Relaxed structures: amorphous SiO2/HfO2 with an oxide layer of 50% Pr and 50% Sr

Each slab has the added oxide between SiO2 below and HfO2 above. Learned potentials melted, quenched and relaxed it. DFT then relaxed only its middle, for up to 12 steps.

A slab (Hf24O106Pr4Si24Sr4), relaxed in r2SCAN:
162
Lattice="10.5 0 0 0 10.5 0 0 0 29" pbc="T T F"
O 0.8 4.905 5.046
O 2.121 7.28 5.03
O 3.674 9.359 5.335
O 4.831 1.484 5.439
O 0.813 2.128 5.391
O 10.127 7.461 5.401
O 3.021 3.514 5.507
Si 0.868 6.426 5.614
O 6.137 9.443 5.67
Si 1.425 3.586 5.794
O 0.05 10.174 5.804
Si 4.831 10.38 5.914
Si 3.241 7.932 6.002
Si 4.372 2.923 6.195
O 5.405 4.219 6.18
O 4.287 6.705 6.186
O 6.742 6.724 6.423
Si 9.913 8.779 6.355
Si 0.687 0.964 6.541
O 8.355 8.876 6.584
Si 6.857 8.357 6.666
Si 5.452 5.758 6.793
O 1.055 6.288 7.232
O 2.126 0.716 7.284
O 1.073 3.748 7.37
O 2.691 8.242 7.519
O 4.603 10.493 7.506
O 4.023 2.496 7.738
O 10.264 1.556 7.765
O 0.096 8.623 7.817
Si 3.498 0.993 8.136
Si 1.317 7.613 8.122
O 6.269 8.581 8.152
O 5.309 5.519 8.4
Si 0.381 2.865 8.524
O 7.498 0.716 8.756
O 9.309 3.106 9.141
Si 6.876 9.731 9.199
Si 8.415 1.819 9.642
O 3.598 0.92 9.737
O 1.438 2.521 9.677
O 3.218 4.387 9.673
O 1.516 7.353 9.71
Si 4.56 5.254 9.819
O 8.16 9.002 9.942
O 0.607 4.901 10.082
O 5.748 9.98 10.308
Si 1.845 3.952 10.393
O 9.451 0.827 10.461
O 4.07 6.661 10.457
O 3.238 9.074 10.477
O 7.342 2.494 10.669
O 5.572 4.449 10.762
Si 2.771 7.582 10.814
Si 4.216 10.308 10.761
Si 9.119 9.823 10.992
Pr 9.797 6.474 11.097
Si 6.936 3.886 11.436
O 7.994 5.095 11.495
O 10.341 8.936 11.467
O 2.011 3.692 11.977
O 4.282 0.133 12.322
O 2.314 7.435 12.336
O 8.229 10.177 12.351
O 8.257 7.498 12.949
O 6.669 3.483 12.989
O 0.165 5.494 13.02
Sr 0.619 0.576 13.271
Si 1.149 4.202 13.274
Sr 6.108 1.2 13.421
Si 8.23 8.995 13.523
O 0.385 2.955 13.918
Pr 7.192 5.624 13.944
O 4.864 6.065 13.885
Pr 4.279 8.612 14.078
O 2.307 4.838 14.25
O 6.842 9.397 14.265
Pr 0.915 7.414 14.368
O 9.613 9.265 14.361
O 2.277 9.669 14.513
Si 3.628 5.621 14.82
O 2.966 7.013 15.332
O 4.734 0.237 15.43
O 8.435 5.735 15.762
O 0.588 0.616 15.853
Hf 2.689 0.537 16.031
O 4.181 4.665 16.042
O 5.318 8.066 16.207
O 2.425 2.614 16.294
Sr 10.373 3.004 16.368
Hf 6.413 9.641 16.372
O 8.113 0.629 16.503
Hf 9.787 9.62 16.468
O 0.389 7.866 16.639
O 8.087 8.42 16.674
Si 3.125 3.87 17.06
O 2.159 5.12 17.533
Hf 8.222 6.471 17.626
O 2.825 10.219 17.73
O 9.896 5.135 18.03
O 6.683 5.171 17.951
Sr 4.632 6.604 18.023
O 3.941 3.258 18.303
O 6.32 10.276 18.282
O 9.826 10.305 18.329
Hf 0.852 6.564 18.399
Hf 8.058 1.07 18.551
O 9.395 2.55 18.619
O 6.893 7.494 18.974
O 9.569 7.494 18.982
O 6.743 2.353 19.309
O 1.516 8.218 19.373
Hf 6.501 4.216 19.68
O 4.438 8.474 19.716
Hf 2.914 9.774 19.654
O 1.451 2.949 19.805
Hf 10.125 4.011 19.802
Hf 6.322 9.052 19.836
Hf 10.181 9.183 19.89
O 4.14 0.84 20.242
Hf 3.31 2.885 20.166
O 0.931 5.56 20.205
O 4.626 4.797 20.277
O 8.255 4.981 20.309
O 8.156 10.28 20.262
O 1.143 0.043 20.394
O 2.879 4.083 21.94
O 6.376 4.085 21.942
O 9.878 4.08 21.944
O 2.879 9.332 21.956
O 6.377 9.333 21.956
O 9.878 9.329 21.955
O 2.879 1.358 22.143
O 6.381 1.358 22.146
O 9.879 1.352 22.148
O 2.878 6.61 22.141
O 6.384 6.61 22.146
O 9.881 6.608 22.142
Hf 1.13 0.243 22.439
Hf 4.629 0.245 22.439
Hf 8.128 0.243 22.442
Hf 1.129 5.495 22.426
Hf 4.63 5.498 22.426
Hf 8.131 5.495 22.429
Hf 2.88 2.834 23.525
Hf 6.38 2.833 23.527
Hf 9.88 2.829 23.528
Hf 2.88 8.076 23.535
Hf 6.381 8.079 23.537
Hf 9.881 8.076 23.535
O 1.132 4.124 23.897
O 4.626 4.126 23.897
O 8.125 4.122 23.899
O 1.13 9.371 23.911
O 4.628 9.371 23.911
O 8.125 9.37 23.913
O 1.13 1.685 23.958
O 4.63 1.687 23.956
O 8.13 1.684 23.961
O 1.129 6.93 23.957
O 4.629 6.931 23.955
O 8.135 6.929 23.96

A slab (Hf24O106Pr4Si24Sr4), relaxed in r2SCAN:
162
Lattice="10.5 0 0 0 10.5 0 0 0 29" pbc="T T F"
O 8.537 1.519 5.085
O 7.627 9.33 5.121
O 7.318 6.586 5.187
O 9.685 7.836 5.317
O 0.241 3.421 5.428
O 8.149 4.062 5.36
O 1.026 5.926 5.591
Si 9.214 2.897 5.744
O 5.529 4.662 5.732
Si 7.677 0.293 5.816
Si 8.112 7.9 5.751
Si 7.079 5.138 5.921
O 2.837 4.144 5.979
O 6.146 0.677 6.249
Si 1.261 4.443 6.229
Si 0.442 7.311 6.17
O 1.574 8.473 6.436
Si 4.309 4.074 6.658
O 4.557 2.524 6.97
O 8.451 0.153 7.233
O 9.367 2.627 7.342
O 7.882 7.853 7.372
O 7.405 5.312 7.513
Si 5.653 1.527 7.569
O 10.353 6.924 7.621
O 3.285 7.091 7.733
O 0.984 4.418 7.849
Si 2.449 8.462 7.819
Si 8.473 1.536 8.102
O 4.376 4.827 8.092
O 7.002 2.208 8.172
O 3.362 9.729 8.167
Si 7.291 6.694 8.361
O 5.745 7.101 8.51
Si 4.351 6.326 8.668
O 5.206 0.734 8.87
O 1.441 8.366 9.09
Si 0.231 7.315 9.176
Si 0.828 4.378 9.434
O 9.163 1.258 9.541
Si 4.019 10.377 9.501
O 0.716 5.939 9.949
O 7.808 6.449 9.852
O 2.1 3.519 9.964
O 9.992 3.685 10.04
O 2.916 0.886 10.102
O 3.819 6.259 10.161
O 9.681 8.039 10.188
O 4.675 9.328 10.532
Si 9.744 2.207 10.739
Si 2.254 2.148 10.831
Si 8.317 7.541 10.986
O 7.27 8.784 11.226
O 0.738 1.74 11.289
Si 5.673 8.804 11.737
Si 4.047 6.357 11.768
O 8.762 2.302 11.968
O 5.444 7.199 11.974
O 3.136 2.508 12.12
O 4.459 4.855 12.247
Sr 7.493 4.36 12.297
O 8.677 6.671 12.264
O 2.848 7.075 12.473
Pr 0.576 6.951 12.75
O 5.761 2.801 13.032
Si 4.266 3.389 12.96
O 0.129 9.33 13.089
O 5.39 9.642 13.061
Sr 8.746 0.493 13.703
O 1.179 5.086 13.869
Sr 1.411 2.57 14.184
O 2.559 9.995 14.284
O 3.662 3.387 14.435
Si 0.998 9.516 14.461
O 7.688 4.485 14.751
O 9.623 2.613 14.947
Hf 4.432 9.678 14.913
O 1.007 7.954 15.023
O 0.23 0.202 15.268
O 6.621 9.056 15.384
Pr 5.809 2.876 15.519
Si 8.973 3.929 15.599
Pr 1.904 6.034 15.807
Sr 6.58 6.578 15.824
O 4.645 0.825 15.997
O 7.58 0.946 15.972
O 10.055 5.06 16.056
O 4.203 8.096 16.072
O 4.943 4.845 16.297
Si 7.109 10.019 16.556
O 8.42 3.486 17.12
Pr 9.769 1.201 17.258
O 8.389 9.475 17.44
O 5.994 10.017 17.812
O 3.287 2.906 17.865
O 0.529 3.14 17.895
O 3.23 6.339 17.926
O 0.592 6.515 17.939
O 8.495 6.527 17.893
O 5.807 2.828 17.974
O 0.5 9.732 17.988
O 3.339 9.929 18.023
O 5.786 6.569 18.08
Hf 4.385 1.179 18.215
Hf 4.476 4.632 18.232
Hf 9.774 4.796 18.168
Hf 4.32 8.118 18.214
Hf 9.786 8.146 18.354
O 8.173 1.205 19.174
Hf 1.799 2.89 19.465
Hf 7.102 2.885 19.494
O 8.235 4.582 19.545
Hf 7.153 6.444 19.497
Hf 1.815 9.986 19.498
Hf 1.886 6.37 19.561
Hf 7.145 9.951 19.557
O 2.999 1.212 19.706
O 2.961 4.627 19.732
O 2.937 8.134 19.707
O 8.281 8.26 19.765
O 5.695 1.119 19.927
O 0.517 1.19 19.929
O 5.737 4.685 19.905
O 0.415 4.767 19.942
O 5.691 8.334 19.888
O 0.432 8.125 20.009
O 1.597 2.936 21.616
O 6.844 2.941 21.596
O 1.595 6.441 21.619
O 6.842 6.445 21.598
O 1.597 9.943 21.618
O 6.842 9.952 21.594
O 4.315 2.943 21.8
O 9.569 2.938 21.804
O 4.313 6.445 21.796
O 9.57 6.441 21.806
O 4.313 9.944 21.798
O 9.569 9.94 21.802
Hf 0.187 1.19 22.099
Hf 5.432 1.194 22.079
Hf 0.184 4.689 22.101
Hf 5.431 4.694 22.079
Hf 0.185 8.192 22.101
Hf 5.43 8.196 22.077
Hf 2.852 2.94 23.198
Hf 8.092 2.939 23.185
Hf 2.852 6.442 23.199
Hf 8.093 6.442 23.186
Hf 2.852 9.942 23.199
Hf 8.093 9.943 23.183
O 6.8 8.201 23.548
O 1.556 1.194 23.576
O 4.001 1.191 23.616
O 6.8 1.198 23.555
O 9.242 1.188 23.617
O 1.555 4.691 23.575
O 3.999 4.694 23.614
O 6.799 4.696 23.552
O 9.239 4.689 23.616
O 1.556 8.193 23.576
O 4 8.192 23.615
O 9.24 8.193 23.619

A slab (Hf24O106Pr4Si24Sr4), relaxed in r2SCAN:
162
Lattice="10.5 0 0 0 10.5 0 0 0 29" pbc="T T F"
O 0.289 7.352 5.178
O 8.168 8.371 5.176
O 7.539 0.433 5.336
O 5.524 9.154 5.308
O 8.546 5.795 5.386
O 2.95 8.216 5.383
O 7.878 3.098 5.712
Si 9.219 7.242 5.711
Si 7.068 9.426 5.778
O 3.415 0.221 6.038
Si 4.06 9.236 6.037
O 9.895 1.526 6.105
O 10.325 4.081 6.083
Si 1.636 7.568 6.104
Si 8.265 1.59 6.213
O 1.94 2.366 6.231
Si 8.732 4.411 6.204
Si 0.412 2.685 6.648
O 2.099 6.208 6.877
Si 2.875 1.327 7.082
O 9.375 7.399 7.328
O 1.203 8.597 7.294
O 7.112 9.356 7.41
O 4.313 8.902 7.588
O 4.19 2.051 7.728
O 8.316 4.594 7.748
O 7.849 1.303 7.792
O 9.588 9.929 8.042
Si 10.303 8.498 8.091
O 1.874 0.763 8.272
O 0.317 2.795 8.277
O 5.764 4.244 8.277
O 3.12 4.274 8.302
Si 2.657 5.803 8.352
Si 8.041 10.284 8.377
Si 4.426 3.384 8.631
O 3.954 6.67 8.807
Si 7.197 4.551 8.901
Si 4.264 8.249 9.052
Si 1.023 1.746 9.287
O 1.49 5.879 9.451
O 7.062 6.059 9.511
O 0.07 8.077 9.635
O 5.628 8.429 9.911
O 3.096 9.005 9.893
O 7.606 10.158 9.908
O 4.54 2.922 10.173
O 7.507 3.579 10.162
O 0.058 0.946 10.295
O 1.974 2.64 10.272
O 9.505 5.844 10.312
Si 0.426 6.66 10.377
Si 8.035 6.337 10.754
Si 6.834 9.05 10.787
Si 3.352 2.407 11.15
O 7.91 7.883 11.204
Si 2.914 9.726 11.329
O 3.484 0.769 11.383
Si 7.668 3.708 11.796
O 1.357 9.709 11.785
Si 0.252 0.489 11.883
O 0.82 6.611 11.915
O 7.631 5.404 12.032
O 6.291 9.73 12.149
O 9.017 3.034 12.28
Sr 0.749 3.906 12.372
O 3.756 8.877 12.402
O 3.267 3.234 12.502
O 9.438 10.355 12.534
O 0.98 1.571 12.789
O 6.479 3.246 12.782
Si 5.178 9.045 13.195
Sr 10.209 8.216 13.322
O 5.665 7.601 13.65
Sr 7.861 1.274 13.688
Pr 5.869 5.327 13.956
Sr 3.022 1.473 14.176
O 4.939 10.146 14.348
O 1.129 3.559 15.003
O 1.383 7.825 15.242
O 7.677 5.325 15.318
O 9.169 2.532 15.535
O 4.273 5.383 15.62
O 9.248 8.718 15.6
O 1.036 0.93 15.694
Si 0.274 2.408 15.777
Pr 1.976 5.661 15.936
Hf 0.438 9.012 16.542
Pr 4.428 9.264 16.497
O 3.684 1.154 16.619
O 6.38 2.832 16.63
Hf 8.027 3.928 16.649
O 5.858 7.542 16.87
Pr 8.098 7.332 17.091
O 9.748 5.294 17.291
O 0.455 2.615 17.421
Hf 4.797 5.96 17.525
O 3.248 7.279 17.473
O 6.091 0.08 17.616
O 2.312 9.581 17.608
O 10.354 0.037 17.847
Hf 1.892 1.048 17.782
O 2.972 4.825 17.816
O 6.808 5.321 17.81
Hf 5.087 1.886 17.907
O 10.429 7.787 18.096
O 3.109 2.324 18.728
O 8.297 3.449 18.809
O 5.144 3.627 19.072
Hf 10.332 5.848 19.098
O 8.098 8.891 19.071
Hf 10.057 2.48 19.299
Hf 2.763 8.192 19.293
O 4.67 8.871 19.268
Hf 6.331 9.856 19.456
O 0.84 4.09 19.56
Hf 3.056 4.121 19.586
Hf 6.792 4.564 19.637
Hf 9.938 9.699 19.578
O 5.267 1.068 19.83
O 1.053 1.23 19.766
O 4.853 5.953 19.757
O 8.449 6.047 19.834
O 1.674 6.461 19.823
O 8.685 0.958 19.877
O 1.316 9.223 20.023
O 3.161 2.631 21.448
O 6.658 2.627 21.447
O 10.161 2.625 21.447
O 3.154 7.879 21.443
O 6.66 7.876 21.445
O 10.163 7.876 21.445
O 3.161 0.104 21.639
O 6.66 0.1 21.637
O 10.16 0.1 21.636
O 10.16 5.347 21.634
O 3.159 5.352 21.638
O 6.661 5.351 21.638
Hf 1.411 1.22 21.93
Hf 4.911 1.221 21.931
Hf 8.411 1.218 21.929
Hf 1.409 6.47 21.927
Hf 4.91 6.468 21.926
Hf 8.412 6.467 21.927
Hf 3.159 3.885 23.031
Hf 6.66 3.883 23.03
Hf 10.16 3.883 23.029
Hf 3.158 9.133 23.027
Hf 6.659 9.133 23.026
Hf 10.16 9.132 23.027
O 1.41 2.592 23.402
O 4.911 2.593 23.403
O 8.409 2.591 23.398
O 1.409 7.841 23.4
O 4.906 7.843 23.394
O 8.412 7.841 23.397
O 1.408 5.034 23.456
O 4.909 5.035 23.456
O 8.411 5.034 23.457
O 1.409 10.284 23.456
O 4.91 10.283 23.456
O 8.409 10.283 23.456

A slab (Hf24O106Pr4Si24Sr4), relaxed in r2SCAN:
162
Lattice="10.5 0 0 0 10.5 0 0 0 29" pbc="T T F"
O 8.62 4.161 5.118
O 5.714 4.137 5.311
O 0.747 5.16 5.276
O 2.702 7.331 5.404
O 5.277 7.773 5.59
O 3.892 2.138 5.738
O 7.341 6.293 5.727
Si 7.195 4.681 5.789
Si 10.064 4.243 5.938
O 3.81 9.864 5.915
O 3.202 4.806 6.027
Si 2.022 5.938 5.993
Si 4.367 3.67 6.161
Si 3.845 8.242 6.158
O 0.061 2.708 6.287
Si 6.628 7.547 6.444
O 7.486 8.92 6.376
O 9.301 0.423 6.556
Si 3.911 0.792 6.696
Si 8.727 9.537 7.207
O 7.202 4.192 7.326
O 9.757 8.275 7.29
Si 9.943 1.676 7.411
O 9.688 4.899 7.389
O 1.394 6.51 7.376
O 2.667 0.768 7.707
O 5.21 1.019 7.692
O 4.679 3.568 7.75
O 3.847 7.892 7.762
O 6.277 7.185 8.011
Si 0.535 7.675 8.096
Si 8.517 4.153 8.246
O 1.433 8.998 8.34
O 8.979 2.593 8.363
O 0.371 0.977 8.543
Si 1.675 0.043 8.744
Si 5.148 2.332 8.679
O 8.257 10.079 8.658
Si 4.896 7.31 8.868
O 6.539 2.761 9.436
O 4.013 6.017 9.389
O 8.355 5.074 9.509
O 10.473 7.158 9.523
O 4.105 2.1 9.868
O 5.341 8.021 10.232
Si 8.343 10.21 10.266
O 2.209 10.484 10.279
O 2.22 4.112 10.393
Si 3.173 5.385 10.686
O 9.851 9.995 10.746
O 7.952 1.184 10.911
Si 7.065 2.542 10.953
Si 0.429 6.865 11.027
Si 8.345 5.295 11.08
O 7.43 9.152 11.057
O 1.974 6.499 11.19
Si 4.383 1.597 11.367
O 7.306 6.463 11.414
Si 6.433 7.901 11.428
O 4.451 10.495 11.513
O 7.937 3.776 11.603
O 9.888 5.638 11.567
Pr 0.98 2.755 11.688
O 5.768 2.266 11.873
O 4.202 5.187 11.88
Si 2.704 10.414 11.926
O 0.173 8.035 12.131
O 3.01 1.667 12.256
Si 10.316 9.652 12.296
O 1.069 0.189 12.455
O 5.913 8.04 12.903
O 2.955 9.21 12.987
Sr 6.641 0.023 13.372
O 9.203 9.893 13.403
O 0.982 3.6 13.635
Pr 5.142 5.854 13.884
Sr 0.955 6.071 14
O 6.468 2.215 14.451
O 3.145 6.971 14.457
Si 2.786 8.565 14.506
O 1.213 8.587 14.933
O 4.027 4.317 15.272
O 7.001 4.794 15.451
O 3.91 9.262 15.48
O 7.196 9.634 15.49
Sr 8.842 3.079 15.663
Pr 1.95 3.158 15.85
Pr 9.549 9.244 15.751
Hf 5.595 3.09 15.905
O 0.242 4.937 15.946
O 5.734 7.056 15.86
O 0.207 1.397 16.204
Hf 5.68 8.977 16.416
O 3.983 1.916 16.54
O 9.014 7.071 16.679
Hf 7.17 6.082 17.002
O 6.986 2.164 17.09
Sr 3.711 6.345 17.382
Hf 10.498 5.845 17.701
O 9.014 10.287 17.738
O 1.948 4.818 17.806
O 5.663 4.777 17.753
O 8.699 4.795 17.864
O 2.043 10.141 17.907
O 5.371 10.365 17.97
O 6.303 7.857 18.14
Hf 0.254 0.802 18.18
Hf 3.559 1.002 18.266
O 1.74 2.213 18.422
O 0.941 7.475 18.455
Hf 7.564 0.979 18.553
O 9.351 2.099 18.873
O 3.705 7.942 19.195
O 3.99 2.631 19.37
Hf 2.161 3.867 19.537
Hf 1.912 8.874 19.518
Hf 5.502 3.979 19.604
Hf 5.385 9.015 19.605
O 7.019 2.606 19.72
Hf 8.709 3.84 19.653
O 0.168 4.756 19.782
O 3.725 5.082 20.02
O 0.464 10.313 19.992
O 3.72 10.341 20.037
O 7.176 5.154 20.085
O 6.986 10.272 20.051
O 1.944 3.847 21.695
O 8.95 3.847 21.694
O 5.442 3.853 21.692
O 1.947 9.096 21.702
O 5.446 9.101 21.7
O 8.955 9.096 21.703
O 1.942 1.124 21.898
O 5.444 1.126 21.892
O 8.947 1.123 21.896
O 1.945 6.375 21.895
O 5.447 6.379 21.887
O 8.947 6.376 21.892
Hf 0.196 0.011 22.189
Hf 3.693 0.013 22.185
Hf 7.194 0.014 22.184
Hf 0.196 5.262 22.18
Hf 3.696 5.264 22.176
Hf 7.196 5.266 22.175
Hf 1.943 2.602 23.282
Hf 5.443 2.602 23.276
Hf 8.945 2.6 23.28
Hf 1.946 7.848 23.287
Hf 5.448 7.849 23.282
Hf 8.949 7.846 23.286
O 7.192 3.896 23.646
O 0.193 1.454 23.71
O 3.694 1.456 23.707
O 7.192 1.456 23.705
O 0.194 3.896 23.656
O 3.693 3.897 23.651
O 0.195 6.701 23.708
O 3.7 6.702 23.704
O 7.196 6.703 23.703
O 0.199 9.143 23.665
O 3.695 9.145 23.659
O 7.197 9.145 23.656

A slab (Hf24O106Pr4Si24Sr4), relaxed in r2SCAN:
162
Lattice="10.5 0 0 0 10.5 0 0 0 29" pbc="T T F"
O 6.755 5.609 5.284
O 3.919 6.022 5.274
O 9.316 6.219 5.291
O 10.026 8.776 5.29
O 8.464 3.611 5.458
O 1.366 6.71 5.457
O 8.96 0.891 5.673
Si 8.218 5.173 5.857
Si 10.4 7.28 5.858
O 2.693 2.35 5.971
O 5.055 3.831 6.025
Si 5.292 5.45 5.957
O 0.951 0.298 6.138
Si 9.948 10.167 6.141
Si 2.692 6.386 6.308
Si 8.991 2.382 6.377
Si 4.161 2.634 6.643
O 0.071 2.704 6.65
O 4.995 1.237 6.665
Si 1.38 1.749 6.736
O 3.12 7.67 7.202
O 5.401 6.365 7.324
O 5.299 9.043 7.277
O 2.547 5.173 7.401
O 8.339 5.241 7.476
O 10.437 7.407 7.489
O 9.418 9.768 7.639
O 8.08 2.36 7.731
Si 5.199 0.071 7.791
Si 4.609 7.704 7.859
O 3.86 3.095 8.165
O 1.715 1.569 8.3
O 6.625 0.3 8.499
Si 9.597 8.398 8.489
Si 3.162 4.442 8.729
O 3.906 0.121 8.77
O 8.208 7.57 8.758
Si 8.342 5.941 8.917
Si 7.416 1.617 9.026
Si 2.699 0.967 9.458
O 6.926 5.482 9.541
O 5.022 7.578 9.486
O 4.279 5.192 9.62
O 0.05 8.649 9.747
O 6.192 2.448 9.794
O 1.945 4.24 9.808
O 9.618 5.658 9.829
O 8.539 1.182 10.023
Si 5.534 6.078 10.062
O 1.764 0.042 10.357
O 3.54 1.922 10.473
Si 5.095 2.166 10.985
Si 0.976 9.264 10.953
Si 1.318 4.088 11.307
Si 9.633 6.013 11.417
O 0.272 2.926 11.556
O 5.886 6.269 11.662
O 4.935 3.582 11.786
O 9.271 7.536 11.799
O 1.899 8.289 11.764
Sr 5.638 9.063 11.838
O 0.568 5.471 11.902
O 5.564 1.01 11.999
O 8.39 5.182 12.027
O 10.334 9.903 12.017
Pr 9.077 1.522 12.142
O 2.436 3.954 12.486
Si 9.222 8.867 12.745
Si 7.012 5.659 12.772
O 7.892 9.762 12.757
Si 3.967 3.99 13.008
O 6.774 4.214 13.544
O 4.263 5.366 13.788
O 7.229 6.869 13.807
O 4.556 9.09 14.004
Sr 1.97 8.172 14.174
O 9.786 8.527 14.215
O 4.032 2.936 14.279
O 9.724 1.759 14.357
Sr 5.252 0.861 14.5
Sr 0.455 3.828 14.511
Si 7.249 4.169 15.123
O 8.779 4.599 15.287
Pr 5.463 7.558 15.374
O 0.707 6.268 15.537
O 6.827 2.713 15.738
Hf 4.27 4.415 15.742
Pr 9.542 10.497 15.708
O 6.265 5.267 15.836
Pr 8.954 6.907 15.848
O 1.316 9.867 15.818
O 3.544 6.218 16.106
O 7.373 8.864 16.236
O 2.436 3.852 16.537
Hf 1.811 5.938 17.147
O 10.133 8.481 17.409
O 5.071 3.788 17.515
O 5.406 0.782 17.562
O 0.116 1.073 17.642
O 7.955 0.803 17.668
O 2.662 0.965 17.7
O 0.376 4.417 17.747
O 5.153 8.209 17.661
Hf 6.633 2.441 17.819
O 2.276 7.835 17.77
Hf 1.496 9.701 17.785
Hf 6.638 9.629 18.005
Hf 1.549 2.633 18.062
O 8.584 6.269 18.337
O 8.248 3.07 18.833
O 2.987 5.765 18.911
Hf 3.932 7.747 19.148
Hf 4.07 0.847 19.216
Hf 9.366 0.917 19.203
Hf 9.524 4.638 19.173
Hf 9.504 7.907 19.197
Hf 4.387 4.442 19.31
O 8.169 9.43 19.308
O 3.01 9.611 19.345
O 3.008 2.819 19.379
O 0.224 9.784 19.62
O 0.19 2.634 19.684
O 5.604 2.563 19.667
O 5.382 6.185 19.723
O 0.218 6.276 19.747
O 5.506 9.808 19.73
O 4.304 0.944 21.343
O 9.555 0.949 21.34
O 4.308 4.445 21.343
O 9.558 4.45 21.342
O 4.31 7.95 21.346
O 9.561 7.942 21.344
O 1.579 0.944 21.536
O 6.829 0.945 21.54
O 1.583 4.445 21.538
O 6.833 4.446 21.537
O 1.588 7.944 21.537
O 6.835 7.943 21.539
Hf 0.465 2.695 21.824
Hf 5.715 2.695 21.827
Hf 0.467 6.195 21.827
Hf 5.719 6.194 21.828
Hf 0.468 9.692 21.823
Hf 5.716 9.693 21.828
Hf 3.05 0.943 22.925
Hf 8.3 0.945 22.925
Hf 3.05 4.442 22.927
Hf 8.302 4.445 22.927
Hf 3.054 7.943 22.928
Hf 8.304 7.943 22.927
O 4.342 2.694 23.295
O 9.592 2.697 23.293
O 4.345 6.192 23.296
O 9.596 6.194 23.299
O 4.345 9.695 23.301
O 9.594 9.697 23.291
O 1.901 2.692 23.353
O 7.152 2.696 23.354
O 1.904 6.194 23.357
O 7.155 6.194 23.356
O 1.903 9.692 23.352
O 7.154 9.693 23.354

A slab (Hf24O106Pr4Si24Sr4), relaxed in r2SCAN:
162
Lattice="10.5 0 0 0 10.5 0 0 0 29" pbc="T T F"
O 10.09 9.16 5.099
O 9.346 1.275 5.184
O 10.116 6.56 5.169
O 9.196 4.045 5.315
O 2.081 8.043 5.409
Si 0.441 7.893 5.681
O 7.469 5.895 5.849
Si 9.2 10.285 5.875
Si 9.087 5.543 5.96
O 4.703 9.292 5.999
O 7.614 9.796 5.972
Si 9.341 2.633 6.104
O 5.853 1.203 6.165
O 4.55 5.86 6.156
Si 3.198 8.731 6.481
Si 6.062 10.117 6.511
O 5.995 3.833 6.627
Si 6.083 5.442 6.623
O 0.166 2.857 7.006
Si 6.465 2.39 7.109
O 8.076 2.392 7.084
O 2.293 9.936 7.075
O 0.282 7.858 7.322
O 10.027 10.475 7.28
O 1.754 5.787 7.424
Si 3.392 6.002 7.357
O 9.614 5.577 7.537
O 3.493 7.612 7.634
Si 1.002 10.329 7.975
O 6.267 6.156 8.066
Si 0.398 6.431 8.133
O 6.15 9.936 8.127
O 3.85 4.76 8.327
Si 0.568 2.601 8.548
O 1.461 1.271 8.556
O 6.029 2.026 8.626
O 1.448 3.782 9.229
Si 6.356 0.553 9.31
O 9.69 2.372 9.334
O 1.051 9.479 9.348
Si 2.94 4.368 9.61
Si 6.8 5.856 9.57
O 7.924 0.444 9.673
O 0.19 6.639 9.713
O 7.284 4.325 9.776
O 8.033 6.812 9.961
Si 8.963 1.424 10.409
O 3.69 3.188 10.433
O 2.723 5.679 10.487
O 5.462 0.181 10.632
O 9.412 8.82 10.578
O 5.644 6.14 10.714
Si 9.416 7.214 10.68
Si 0.282 9.659 10.78
O 9.589 4.353 11.145
O 10.179 0.643 11.164
Si 8.084 3.932 11.17
Sr 3.312 7.987 11.183
O 8.05 2.315 11.408
O 1.262 9.11 11.881
Si 3.852 3.164 12.037
Pr 0.967 5.144 12.019
O 9.797 6.859 12.187
Si 5.318 0.411 12.276
O 7.202 4.635 12.348
Si 5.858 5.552 12.26
O 4.829 1.957 12.49
O 4.632 4.508 12.574
O 4.023 9.939 12.74
O 2.48 3.107 12.874
O 6.588 0.124 13.178
O 2.409 6.815 13.182
O 5.969 6.748 13.294
Sr 0.092 8.454 13.927
O 0.378 4.588 14.127
Si 3.396 10 14.315
Sr 0.746 2.165 14.471
O 1.827 10.325 14.53
Si 3.059 6.838 14.638
O 3.573 8.422 14.926
O 4.327 0.552 15.095
Sr 4.106 3.23 15.077
O 4.159 5.754 15.093
Pr 6.694 0.313 15.463
Pr 6.245 6.617 15.566
O 8.948 9.607 15.585
O 1.859 6.752 15.774
Hf 0.353 5.242 15.898
O 9.74 6.955 16.142
O 6.058 8.726 16.123
O 1.948 3.516 16.265
O 9.597 3.643 16.278
O 6.014 2.583 16.424
Hf 9.139 8.587 17.215
Pr 2.531 8.489 17.318
O 4.532 7.031 17.694
O 7.508 7.332 17.764
O 0.42 9.58 17.882
O 7.539 4.762 17.953
O 0.593 4.942 18.037
O 4.29 9.825 17.964
O 7.544 9.94 17.959
O 4.135 4.226 18.085
Hf 6.058 3.328 18.221
Hf 2.176 3.455 18.226
Hf 9.334 3.599 18.196
Hf 5.89 8.544 18.217
O 7.949 2.245 18.603
O 2.687 1.602 18.716
O 0.306 2.298 18.749
O 2.332 7.079 19.2
O 9.518 7.268 19.295
Hf 0.676 0.409 19.397
O 5.631 1.77 19.415
Hf 4.198 5.911 19.401
Hf 4.085 0.48 19.548
Hf 7.665 6.14 19.475
Hf 7.492 0.591 19.566
Hf 0.617 6.168 19.645
O 5.894 7.162 19.79
O 2.347 4.621 19.999
O 5.896 4.656 19.983
O 9.333 4.734 20
O 5.888 9.814 20.026
O 2.334 9.906 20.038
O 9.351 10.305 20.02
O 0.608 0.61 21.661
O 4.12 0.604 21.665
O 7.62 0.609 21.663
O 0.603 5.857 21.658
O 4.119 5.854 21.66
O 7.608 5.86 21.661
O 4.112 3.328 21.849
O 0.614 8.584 21.848
O 0.609 3.333 21.852
O 7.609 3.333 21.854
O 4.117 8.581 21.853
O 7.615 8.582 21.858
Hf 2.36 4.447 22.139
Hf 5.861 4.451 22.144
Hf 9.358 4.452 22.142
Hf 2.365 9.7 22.145
Hf 5.868 9.7 22.147
Hf 9.365 9.704 22.145
Hf 0.61 1.867 23.243
Hf 4.113 1.866 23.244
Hf 7.612 1.866 23.244
Hf 0.611 7.117 23.238
Hf 4.114 7.114 23.241
Hf 7.614 7.114 23.245
O 2.362 0.575 23.612
O 5.869 0.576 23.616
O 9.365 0.576 23.619
O 2.361 5.824 23.604
O 5.863 5.824 23.617
O 9.358 5.825 23.614
O 2.361 3.016 23.669
O 5.858 3.017 23.673
O 9.36 3.018 23.671
O 2.362 8.264 23.67
O 5.862 8.266 23.675
O 9.367 8.267 23.671
